Relaxed structures from a DFT study of P on Si's site next to interstitial F in SiGe (F-43m)

They can include metastable forms and reference structures, such as a clean host or a free molecule. Learned potentials proposed many of the starting structures, and made any amorphous part.

A periodic cell (FGe128PSi127), relaxed in HSE06:
257
Lattice="-11.1025 11.1025 11.1025 11.1025 -11.1025 11.1025 11.1025 11.1025 -11.1025" pbc="T T T"
Si 9.715 9.72 -9.711
Si 9.701 6.954 -6.935
Ge 11.104 8.329 -5.551
Ge 13.888 5.548 -5.544
Ge 8.326 5.553 -5.548
Ge 5.551 8.328 -5.548
Ge 8.323 11.104 -5.546
Si 9.716 4.165 -4.16
Si 6.938 6.94 -4.161
Si 12.491 6.937 -4.165
Si 4.161 9.716 -4.16
Si 9.716 9.716 -4.164
Si 6.933 12.492 -4.156
Si 4.167 15.272 -4.169
Ge 2.775 2.775 -2.776
Ge 8.327 2.776 -2.773
Ge 13.885 2.792 -2.766
Ge 5.55 5.545 -2.782
Ge 16.645 5.537 -2.79
Ge 11.104 5.553 -2.772
Ge 2.778 8.332 -2.766
Ge 8.329 8.328 -2.777
Ge 5.546 11.099 -2.765
Si 4.166 1.389 -1.389
Si 9.705 1.387 -1.376
Si 15.268 1.388 -1.387
Si 6.939 4.164 -1.387
Si 12.492 4.169 -1.38
Si 18.039 4.162 -1.396
Si 4.165 6.929 -1.394
Si 9.715 6.94 -1.387
Si 15.267 6.931 -1.395
Si 6.941 9.709 -1.386
Si 4.16 12.513 -1.386
Si 1.401 15.271 -1.392
Ge 2.778 0.003 0.001
Ge 8.32 0 0.009
Ge 13.88 0 0
Ge 19.433 0.002 0.003
Ge 5.551 2.776 0.001
Ge 11.102 2.776 0.001
Ge 16.655 2.777 -0.001
Ge 2.774 5.547 -0.003
Ge 8.326 5.552 0.001
Ge 13.88 5.555 0.004
Ge 0.004 8.318 0.005
Ge 5.539 8.323 -0.014
Ge 11.105 8.326 0
Ge 2.783 11.105 0.001
Ge 8.344 11.1 -0.015
Ge 5.562 13.878 0.009
Ge 2.775 16.68 -0.016
Ge -0.001 19.436 0
Si 4.163 -1.386 1.389
Si 9.713 -1.389 1.391
Si 15.267 -1.388 1.388
Si 1.385 1.39 1.386
Si 6.935 1.389 1.393
Si 12.492 1.387 1.388
Si 18.041 1.389 1.388
Si 4.164 4.164 1.388
Si 9.715 4.163 1.388
Si 15.27 4.166 1.388
Si 1.395 6.932 1.396
Si 6.935 6.942 1.383
Si 12.493 6.941 1.39
Si 4.195 9.715 1.413
Si 9.719 9.712 1.388
P 1.361 12.54 1.362
Si 6.986 12.497 1.378
Si -1.393 15.271 1.402
Si 4.167 15.3 1.356
Si 1.386 18.052 1.387
Ge 2.777 -2.773 2.778
Ge 8.325 -2.778 2.778
Ge 13.879 -2.773 2.776
Ge 19.422 -2.766 2.776
Ge 0 0.003 2.779
Ge 5.55 0.001 2.779
Ge 11.103 0 2.776
Ge 16.652 0.002 2.775
Ge -2.777 2.775 2.776
Ge 2.774 2.777 2.775
Ge 8.328 2.775 2.777
Ge 13.882 2.775 2.774
Ge -0.004 5.547 2.775
Ge 5.556 5.55 2.776
Ge 11.11 5.545 2.775
Ge -2.767 8.332 2.779
Ge 2.783 8.311 2.784
Ge 8.343 8.309 2.774
Ge 0.001 11.105 2.784
Ge 5.664 11.082 2.763
Ge 2.769 13.964 2.77
Ge -0.017 16.68 2.776
F 2.935 11.248 2.936
Si 4 12.297 4.001
Si 4.162 -4.164 4.163
Si 15.264 -4.16 4.167
Si 1.388 -1.386 4.164
Si 6.937 -1.39 4.164
Si 12.487 -1.391 4.164
Si 18.036 -1.382 4.166
Si -1.39 1.389 4.167
Si 4.163 1.389 4.163
Si 9.715 1.386 4.163
Si 15.263 1.386 4.163
Si 1.388 4.164 4.165
Si 6.942 4.162 4.164
Si 12.496 4.161 4.162
Si 18.038 4.16 4.164
Si -1.395 6.929 4.166
Si 4.168 6.929 4.169
Si 9.726 6.927 4.163
Si -4.161 9.716 4.162
Si 1.412 9.715 4.196
Si 6.986 9.696 4.177
Si -1.387 12.513 4.161
Si 6.908 15.232 4.183
Si -4.169 15.272 4.168
Si 1.355 15.3 4.168
Ge 5.445 13.785 5.446
Ge 11.098 -2.781 5.549
Ge 8.325 0 5.549
Ge 11.102 2.776 5.549
Ge 13.879 5.554 5.549
Ge -0.014 8.323 5.54
Ge -2.766 11.099 5.547
Ge 13.878 -5.547 5.557
Ge 5.552 -2.778 5.553
Ge 2.778 0.001 5.551
Ge 13.876 -0.003 5.55
Ge 0 2.776 5.552
Ge 5.551 2.777 5.552
Ge 16.651 2.772 5.551
Ge -2.782 5.545 5.551
Ge 2.775 5.549 5.557
Ge 8.326 5.553 5.552
Ge -5.549 8.328 5.551
Ge 5.551 8.334 5.552
Ge 11.101 8.325 5.554
Ge 8.334 11.108 5.568
Ge 0.008 13.878 5.563
Ge 2.762 11.082 5.664
Si 6.937 -4.172 6.937
Si 12.486 -4.159 6.946
Si 4.163 -1.39 6.938
Si 9.708 -1.394 6.934
Si 1.392 1.389 6.936
Si 6.938 1.386 6.939
Si 12.489 1.388 6.935
Si -1.388 4.164 6.94
Si 4.163 4.162 6.943
Si 9.714 4.164 6.937
Si -4.162 6.94 6.939
Si 1.383 6.942 6.936
Si 6.938 6.943 6.939
Si 12.492 6.939 6.94
Si -1.387 9.709 6.942
Si 9.721 9.717 6.946
Si -4.157 12.492 6.934
Si 6.9 12.508 6.901
Si 4.183 15.232 6.909
Si 4.176 9.696 6.987
Si 1.377 12.497 6.987
Ge 11.098 -5.555 8.325
Ge 2.777 -2.778 8.326
Ge 8.324 -2.782 8.325
Ge 0.008 0 8.321
Ge 5.549 0 8.326
Ge 11.098 -0.003 8.315
Ge -2.774 2.776 8.328
Ge 2.776 2.775 8.329
Ge 8.325 2.78 8.326
Ge 13.879 2.782 8.315
Ge -5.549 5.553 8.327
Ge 0 5.552 8.327
Ge 5.551 5.553 8.327
Ge 11.098 5.551 8.329
Ge -2.778 8.328 8.33
Ge 2.773 8.309 8.344
Ge 8.327 8.329 8.328
Ge -5.547 11.104 8.324
Ge -0.016 11.1 8.345
Ge 5.567 11.108 8.335
Ge 8.307 13.87 8.308
Si 12.488 -6.941 9.713
Si 9.714 -4.165 9.715
Si 1.39 -1.389 9.713
Si 6.933 -1.394 9.709
Si 12.474 -1.379 9.719
Si -1.377 1.387 9.705
Si 4.162 1.386 9.716
Si 9.704 1.371 9.704
Si -4.161 4.165 9.717
Si 1.387 4.163 9.716
Si 6.936 4.164 9.715
Si -1.388 6.94 9.715
Si 4.162 6.927 9.727
Si 9.715 6.943 9.716
Si -6.936 6.954 9.701
Si -9.712 9.72 9.716
Si -4.165 9.716 9.717
Si 1.387 9.712 9.72
Si 6.945 9.717 9.721
Si 9.704 12.493 9.705
Ge 11.096 -8.329 11.097
Ge 8.325 -5.555 11.099
Ge 5.548 -2.781 11.098
Ge 2.775 -0.001 11.104
Ge 8.314 -0.003 11.098
Ge 0 2.776 11.103
Ge 5.548 2.776 11.103
Ge 11.081 2.784 11.082
Ge 2.774 5.545 11.111
Ge -2.773 5.553 11.105
Ge 8.328 5.551 11.098
Ge -5.552 8.329 11.104
Ge -0.001 8.326 11.106
Ge 5.553 8.325 11.102
Si 9.712 -6.941 12.488
Si 6.945 -4.159 12.487
Si 4.163 -1.391 12.487
Si 9.718 -1.379 12.475
Si 1.387 1.387 12.492
Si 6.934 1.388 12.49
Si -1.381 4.169 12.493
Si 4.162 4.16 12.497
Si -4.166 6.937 12.491
Si 1.389 6.941 12.494
Si 6.94 6.939 12.493
Ge 5.556 -5.547 13.878
Ge 2.776 -2.773 13.88
Ge -0.001 0 13.881
Ge 5.549 -0.003 13.877
Ge -2.767 2.792 13.885
Ge 2.774 2.775 13.883
Ge 8.315 2.782 13.88
Ge -5.545 5.548 13.889
Ge 0.003 5.555 13.88
Ge 5.548 5.554 13.88
Si 4.166 -4.16 15.264
Si 1.388 -1.388 15.268
Si -1.388 1.388 15.268
Si 4.162 1.386 15.264
Si 1.387 4.166 15.271
Si -1.396 6.931 15.268
Ge -2.791 5.537 16.645
Ge 2.774 0.002 16.653
Ge -0.002 2.777 16.656
Ge 5.55 2.772 16.652
Si 4.166 -1.382 18.037
Si 1.387 1.389 18.042
Si -1.397 4.162 18.04
Si 4.163 4.16 18.039
Ge 2.775 -2.766 19.423
Ge 0.003 0.002 19.433

A periodic cell (FGe128PSi127), relaxed in DD-r2SCAN (7.7% exact exchange):
257
Lattice="-11.0769 11.0769 11.0769 11.0769 -11.0769 11.0769 11.0769 11.0769 -11.0769" pbc="T T T"
Si 9.692 9.698 -9.689
Si 9.678 6.938 -6.92
Ge 8.307 5.54 -5.536
Ge 13.855 5.535 -5.532
Ge 5.538 8.309 -5.536
Ge 11.078 8.31 -5.539
Ge 8.304 11.078 -5.534
Si 9.693 4.156 -4.15
Si 6.922 6.924 -4.152
Si 12.462 6.922 -4.155
Si 4.151 9.694 -4.151
Si 9.694 9.694 -4.155
Si 4.157 15.237 -4.159
Si 6.917 12.463 -4.147
Ge 2.769 2.769 -2.77
Ge 8.308 2.769 -2.767
Ge 13.852 2.785 -2.76
Ge 5.537 5.532 -2.776
Ge 11.079 5.54 -2.766
Ge 16.606 5.524 -2.784
Ge 2.771 8.312 -2.761
Ge 8.31 8.309 -2.772
Ge 5.533 11.073 -2.759
Si 4.156 1.386 -1.386
Si 9.682 1.383 -1.373
Si 15.232 1.385 -1.384
Si 6.923 4.154 -1.385
Si 12.464 4.159 -1.378
Si 17.997 4.152 -1.393
Si 4.155 6.912 -1.392
Si 9.692 6.924 -1.384
Si 15.232 6.915 -1.392
Si 6.926 9.687 -1.384
Si 4.151 12.485 -1.384
Si 1.398 15.237 -1.391
Ge 2.771 0.003 0.001
Ge 8.3 0 0.009
Ge 13.848 0 0
Ge 19.387 0.003 0.003
Ge 5.538 2.77 0.001
Ge 11.077 2.769 0.001
Ge 16.616 2.771 -0.001
Ge 2.768 5.535 -0.003
Ge 8.307 5.539 0
Ge 13.847 5.542 0.004
Ge 0.004 8.3 0.005
Ge 5.529 8.301 -0.016
Ge 11.08 8.307 0
Ge 2.778 11.078 0
Ge 8.325 11.075 -0.016
Ge 5.549 13.846 0.009
Ge 2.768 16.642 -0.017
Si 4.153 -1.382 1.386
Si 9.69 -1.386 1.387
Si 15.232 -1.385 1.385
Si 1.381 1.387 1.382
Si 6.919 1.385 1.389
Si 12.463 1.384 1.385
Si 17.999 1.386 1.385
Si 4.154 4.155 1.385
Si 9.693 4.153 1.385
Si 15.235 4.157 1.384
Si 1.392 6.916 1.393
Si 6.92 6.925 1.38
Si 12.464 6.924 1.387
Si 4.19 9.689 1.407
Si 9.697 9.69 1.384
P 1.356 12.514 1.357
Si 6.97 12.468 1.375
Si -1.391 15.237 1.398
Si 4.157 15.267 1.352
Si 1.382 18.01 1.383
Ge 2.77 -2.766 2.771
Ge 8.306 -2.771 2.771
Ge 13.847 -2.767 2.77
Ge 19.377 -2.759 2.77
Ge 0 0.003 2.772
Ge 5.537 0.001 2.772
Ge 11.077 0 2.769
Ge 16.614 0.003 2.769
Ge -2.771 2.769 2.769
Ge 2.767 2.771 2.768
Ge 8.309 2.769 2.77
Ge 13.85 2.769 2.768
Ge -0.004 5.535 2.768
Ge 5.543 5.537 2.77
Ge 11.085 5.532 2.768
Ge -2.761 8.312 2.772
Ge 2.777 8.293 2.778
Ge 8.324 8.29 2.768
Ge -0.001 11.078 2.779
Ge 5.652 11.056 2.756
Ge 2.763 13.937 2.764
Ge -0.018 16.642 2.769
F 2.931 11.232 2.932
Si 3.99 12.269 3.991
Si 4.152 -4.154 4.153
Si 15.228 -4.151 4.157
Si 1.385 -1.382 4.154
Si 6.92 -1.386 4.154
Si 12.458 -1.387 4.154
Si 17.994 -1.378 4.157
Si -1.387 1.386 4.157
Si 4.153 1.386 4.153
Si 9.692 1.383 4.153
Si 15.228 1.383 4.153
Si 17.996 4.15 4.154
Si 1.384 4.155 4.155
Si 6.925 4.153 4.154
Si 12.467 4.151 4.152
Si -1.393 6.912 4.156
Si 4.158 6.914 4.159
Si 9.703 6.911 4.153
Si -4.152 9.694 4.152
Si 1.406 9.689 4.19
Si 6.97 9.674 4.166
Si -1.384 12.485 4.152
Si -4.16 15.237 4.158
Si 6.891 15.197 4.173
Si 1.351 15.267 4.158
Ge 5.434 13.755 5.435
Ge 13.845 -5.535 5.543
Ge 5.539 -2.772 5.54
Ge 11.072 -2.775 5.536
Ge 2.771 0.001 5.537
Ge 8.305 0 5.536
Ge 13.844 -0.003 5.537
Ge 0 2.77 5.539
Ge 5.538 2.771 5.539
Ge 11.077 2.77 5.536
Ge 16.612 2.766 5.538
Ge -2.777 5.532 5.538
Ge 2.769 5.537 5.543
Ge 8.307 5.54 5.539
Ge 13.847 5.542 5.536
Ge -5.536 8.309 5.538
Ge -0.017 8.301 5.53
Ge 5.538 8.315 5.539
Ge 11.075 8.306 5.54
Ge -2.76 11.073 5.534
Ge 8.315 11.083 5.554
Ge 0.008 13.846 5.55
Ge 2.755 11.056 5.653
Si 6.92 -4.163 6.921
Si 12.457 -4.15 6.929
Si 4.153 -1.386 6.921
Si 9.685 -1.391 6.918
Si 1.389 1.385 6.92
Si 6.921 1.383 6.922
Si 12.46 1.385 6.919
Si -1.385 4.154 6.924
Si 4.153 4.153 6.926
Si 9.692 4.154 6.92
Si -4.153 6.924 6.923
Si 1.38 6.925 6.921
Si 6.921 6.927 6.922
Si 12.463 6.923 6.924
Si -1.385 9.687 6.926
Si 9.698 9.695 6.929
Si -4.148 12.463 6.918
Si 6.884 12.478 6.885
Si 4.172 15.197 6.892
Si 4.166 9.674 6.971
Si 1.374 12.468 6.971
Ge 11.072 -5.542 8.306
Ge 2.77 -2.771 8.307
Ge 8.304 -2.775 8.305
Ge 0.008 0 8.301
Ge 5.536 0 8.306
Ge 11.072 -0.003 8.296
Ge -2.768 2.769 8.309
Ge 2.769 2.769 8.31
Ge 8.305 2.774 8.306
Ge 13.847 2.775 8.296
Ge -5.536 5.54 8.308
Ge 0 5.539 8.308
Ge 5.538 5.54 8.307
Ge 11.072 5.538 8.309
Ge -2.773 8.309 8.311
Ge 2.767 8.29 8.325
Ge 8.307 8.31 8.308
Ge -5.535 11.078 8.305
Ge -0.017 11.075 8.326
Ge 5.554 11.083 8.315
Ge 8.288 13.838 8.289
Si 12.459 -6.925 9.691
Si 9.691 -4.155 9.692
Si 1.387 -1.386 9.691
Si 6.917 -1.391 9.686
Si 12.446 -1.376 9.696
Si -1.374 1.383 9.683
Si 4.152 1.383 9.693
Si 9.68 1.368 9.68
Si -4.151 4.156 9.694
Si 1.384 4.153 9.694
Si 6.919 4.154 9.692
Si -6.921 6.938 9.678
Si -1.385 6.924 9.693
Si 4.152 6.911 9.704
Si 9.692 6.927 9.693
Si -9.69 9.698 9.693
Si -4.156 9.694 9.695
Si 1.383 9.69 9.697
Si 6.929 9.695 9.699
Si 9.682 12.464 9.683
Ge 11.07 -8.31 11.071
Ge 8.305 -5.542 11.073
Ge 5.535 -2.775 11.073
Ge 2.768 0 11.078
Ge 8.295 -0.003 11.073
Ge 0 2.769 11.078
Ge 5.535 2.77 11.078
Ge 11.053 2.78 11.054
Ge -2.767 5.54 11.08
Ge 2.768 5.532 11.085
Ge 8.308 5.538 11.072
Ge -5.54 8.31 11.079
Ge -0.001 8.307 11.081
Ge 5.54 8.306 11.076
Ge 11.075 8.315 11.076
Si 9.695 -1.376 12.446
Si 9.69 -6.925 12.46
Si 6.929 -4.15 12.457
Si 4.153 -1.387 12.458
Si 1.384 1.384 12.464
Si 6.918 1.385 12.461
Si -1.378 4.159 12.465
Si 4.152 4.151 12.468
Si -4.156 6.922 12.462
Si 1.386 6.924 12.465
Si 6.923 6.923 12.464
Ge 5.543 -5.535 13.846
Ge 2.769 -2.767 13.848
Ge -0.001 0 13.849
Ge 5.536 -0.003 13.845
Ge 8.295 2.775 13.848
Ge 0.003 5.542 13.848
Ge 5.535 5.542 13.848
Ge -2.761 2.785 13.853
Ge 2.767 2.769 13.851
Ge -5.533 5.535 13.856
Si 4.156 -4.15 15.229
Si 1.384 -1.385 15.233
Si -1.385 1.385 15.233
Si 4.152 1.383 15.229
Si 1.383 4.157 15.236
Si -1.393 6.915 15.232
Ge 2.768 0.003 16.615
Ge -0.002 2.771 16.617
Ge 5.537 2.766 16.613
Ge -2.785 5.524 16.607
Si 4.156 -1.378 17.995
Si 1.384 1.386 18
Si 4.153 4.15 17.997
Si -1.394 4.152 17.998
Ge 2.769 -2.759 19.377
Ge 0.002 0.003 19.388

A periodic cell (FGe128PSi127), relaxed in r2SCAN:
257
Lattice="-11.0934 11.0934 11.0934 11.0934 -11.0934 11.0934 11.0934 11.0934 -11.0934" pbc="T T T"
Si 9.707 9.712 -9.703
Si 9.692 6.949 -6.93
Ge 8.319 5.548 -5.544
Ge 13.876 5.544 -5.54
Ge 5.546 8.321 -5.544
Ge 11.094 8.322 -5.547
Ge 8.317 11.095 -5.542
Si 9.708 4.162 -4.157
Si 6.933 6.934 -4.158
Si 12.48 6.932 -4.161
Si 4.157 9.708 -4.157
Si 9.709 9.708 -4.161
Si 6.928 12.482 -4.153
Si 4.163 15.26 -4.166
Ge 2.773 2.773 -2.774
Ge 8.32 2.773 -2.771
Ge 13.873 2.789 -2.764
Ge 5.545 5.54 -2.78
Ge 11.095 5.548 -2.77
Ge 16.63 5.533 -2.788
Ge 2.775 8.325 -2.765
Ge 8.323 8.321 -2.776
Ge 5.542 11.089 -2.764
Si 4.162 1.388 -1.388
Si 9.696 1.385 -1.375
Si 15.255 1.387 -1.386
Si 6.933 4.16 -1.387
Si 12.482 4.165 -1.38
Si 18.024 4.158 -1.395
Si 4.161 6.922 -1.394
Si 9.707 6.934 -1.386
Si 15.254 6.925 -1.394
Si 6.936 9.701 -1.386
Si 4.158 12.503 -1.386
Si 1.4 15.26 -1.393
Ge 2.775 0.003 0.001
Ge 8.313 0 0.009
Ge 13.868 0 0
Ge 19.416 0.003 0.003
Ge 5.547 2.774 0.001
Ge 11.093 2.773 0.001
Ge 16.641 2.775 -0.001
Ge 2.772 5.543 -0.003
Ge 8.32 5.547 0
Ge 13.868 5.551 0.004
Ge 0.004 8.312 0.005
Ge 5.538 8.313 -0.016
Ge 11.096 8.319 0
Ge 2.783 11.094 -0.001
Ge 8.337 11.091 -0.016
Ge 5.558 13.866 0.009
Ge 2.772 16.667 -0.017
Si 4.16 -1.384 1.388
Si 9.704 -1.388 1.389
Si 15.255 -1.387 1.387
Si 1.384 1.389 1.384
Si 6.929 1.387 1.391
Si 12.481 1.386 1.387
Si 18.026 1.388 1.387
Si 4.16 4.161 1.387
Si 9.708 4.159 1.387
Si 15.257 4.163 1.386
Si 1.394 6.926 1.395
Si 6.93 6.935 1.382
Si 12.482 6.935 1.389
Si 4.196 9.704 1.409
Si 9.711 9.704 1.386
P 1.357 12.533 1.358
Si 6.98 12.486 1.377
Si -1.394 15.26 1.4
Si 4.164 15.29 1.354
Si 1.384 18.037 1.385
Ge 2.774 -2.77 2.775
Ge 8.318 -2.775 2.775
Ge 13.867 -2.771 2.774
Ge 19.405 -2.763 2.774
Ge 0 0.003 2.776
Ge 5.545 0.001 2.776
Ge 11.094 0 2.773
Ge 16.638 0.002 2.773
Ge -2.775 2.773 2.774
Ge 2.771 2.775 2.772
Ge 8.321 2.773 2.774
Ge 13.87 2.773 2.772
Ge -0.004 5.543 2.772
Ge 5.551 5.545 2.774
Ge 11.101 5.54 2.773
Ge -2.766 8.325 2.776
Ge 2.781 8.305 2.782
Ge 8.337 8.302 2.772
Ge -0.002 11.094 2.784
Ge 5.661 11.072 2.76
Ge 2.768 13.959 2.769
Ge -0.018 16.667 2.773
F 2.934 11.246 2.935
Si 3.998 12.289 3.999
Si 4.159 -4.16 4.16
Si 15.251 -4.157 4.163
Si 1.387 -1.384 4.16
Si 6.931 -1.388 4.16
Si 12.476 -1.389 4.16
Si 18.021 -1.381 4.163
Si -1.389 1.388 4.163
Si 4.159 1.388 4.16
Si 9.707 1.385 4.159
Si 15.251 1.385 4.16
Si 1.386 4.161 4.161
Si 6.936 4.159 4.16
Si 12.486 4.157 4.159
Si 18.022 4.156 4.16
Si -1.395 6.922 4.162
Si 4.164 6.924 4.165
Si 9.718 6.922 4.159
Si -4.158 9.708 4.158
Si 1.408 9.704 4.197
Si 6.98 9.689 4.173
Si -1.387 12.503 4.158
Si 6.902 15.22 4.179
Si -4.166 15.26 4.164
Si 1.353 15.29 4.164
Ge 5.443 13.776 5.444
Ge 5.547 -2.776 5.548
Ge 11.088 -2.779 5.544
Ge 2.775 0.001 5.546
Ge 8.318 0 5.545
Ge 13.864 -0.003 5.545
Ge 0 2.774 5.548
Ge 5.546 2.775 5.547
Ge 11.093 2.774 5.544
Ge 16.637 2.77 5.546
Ge -2.781 5.54 5.546
Ge 8.319 5.548 5.547
Ge 13.868 5.55 5.544
Ge -5.545 8.321 5.547
Ge -0.017 8.313 5.538
Ge 5.546 8.327 5.547
Ge 11.092 8.319 5.549
Ge -2.764 11.089 5.543
Ge 13.866 -5.543 5.552
Ge 2.773 5.545 5.552
Ge 8.327 11.099 5.563
Ge 0.008 13.866 5.558
Ge 2.759 11.072 5.661
Si 6.931 -4.169 6.931
Si 12.475 -4.156 6.94
Si 4.159 -1.388 6.932
Si 9.7 -1.393 6.928
Si 1.391 1.387 6.93
Si 6.931 1.385 6.932
Si 12.479 1.387 6.929
Si -1.388 4.16 6.934
Si 4.159 4.159 6.937
Si 9.706 4.16 6.931
Si -4.159 6.934 6.933
Si 1.382 6.935 6.931
Si 6.931 6.938 6.932
Si 12.482 6.934 6.934
Si -1.387 9.701 6.937
Si 9.712 9.71 6.94
Si -4.154 12.482 6.929
Si 6.895 12.497 6.896
Si 4.178 15.22 6.903
Si 4.172 9.689 6.981
Si 1.376 12.486 6.981
Ge 11.088 -5.55 8.319
Ge 2.774 -2.775 8.319
Ge 8.317 -2.779 8.318
Ge 0.008 0 8.314
Ge 5.544 0 8.319
Ge 11.088 -0.003 8.308
Ge -2.772 2.773 8.321
Ge 2.773 2.773 8.322
Ge 8.317 2.778 8.318
Ge 13.868 2.779 8.308
Ge -5.545 5.548 8.32
Ge 0 5.547 8.321
Ge 5.546 5.548 8.32
Ge 11.088 5.547 8.321
Ge -2.777 8.321 8.324
Ge 2.771 8.302 8.338
Ge 8.32 8.323 8.32
Ge -5.543 11.095 8.317
Ge -0.017 11.091 8.338
Ge 5.562 11.099 8.328
Ge 8.3 13.858 8.301
Si 12.477 -6.935 9.705
Si 9.706 -4.162 9.707
Si 1.389 -1.388 9.705
Si 6.927 -1.393 9.701
Si 12.464 -1.379 9.71
Si -1.376 1.385 9.697
Si 4.158 1.385 9.708
Si 9.694 1.37 9.694
Si -4.157 4.162 9.709
Si 1.386 4.159 9.708
Si 6.93 4.16 9.707
Si -6.931 6.949 9.693
Si -1.387 6.934 9.708
Si 4.158 6.922 9.719
Si 9.706 6.938 9.707
Si -9.704 9.712 9.708
Si -4.162 9.708 9.709
Si 1.385 9.704 9.712
Si 6.939 9.71 9.713
Si 9.696 12.483 9.697
Ge 11.087 -8.322 11.087
Ge 8.318 -5.55 11.089
Ge 5.543 -2.779 11.089
Ge 2.772 0 11.094
Ge 8.307 -0.003 11.089
Ge 0 2.773 11.094
Ge 5.543 2.774 11.094
Ge 11.068 2.785 11.069
Ge -2.771 5.548 11.096
Ge 2.772 5.54 11.102
Ge 8.32 5.547 11.089
Ge -5.548 8.322 11.095
Ge -0.001 8.319 11.097
Ge 5.548 8.319 11.093
Ge 11.092 8.327 11.093
Si 9.704 -6.935 12.478
Si 6.939 -4.156 12.476
Si 4.159 -1.389 12.477
Si 9.709 -1.379 12.465
Si 1.386 1.386 12.482
Si 6.928 1.387 12.48
Si -1.38 4.165 12.483
Si 4.158 4.157 12.486
Si -4.162 6.932 12.481
Si 1.388 6.935 12.483
Si 6.933 6.934 12.483
Ge 5.551 -5.543 13.867
Ge 2.773 -2.771 13.868
Ge -0.001 0 13.869
Ge 5.544 -0.003 13.865
Ge -2.765 2.789 13.874
Ge 2.771 2.773 13.871
Ge 8.308 2.779 13.869
Ge -5.541 5.544 13.877
Ge 5.543 5.55 13.869
Ge 0.003 5.551 13.869
Si 4.162 -4.157 15.252
Si 1.386 -1.387 15.255
Si -1.387 1.387 15.256
Si 4.159 1.385 15.251
Si 1.385 4.163 15.258
Si -1.395 6.925 15.255
Ge 2.772 0.003 16.639
Ge -0.002 2.775 16.642
Ge 5.545 2.77 16.637
Ge -2.789 5.533 16.631
Si 4.162 -1.38 18.022
Si 1.386 1.388 18.027
Si -1.396 4.158 18.025
Si 4.159 4.156 18.023
Ge 2.773 -2.763 19.406
Ge 0.002 0.003 19.417
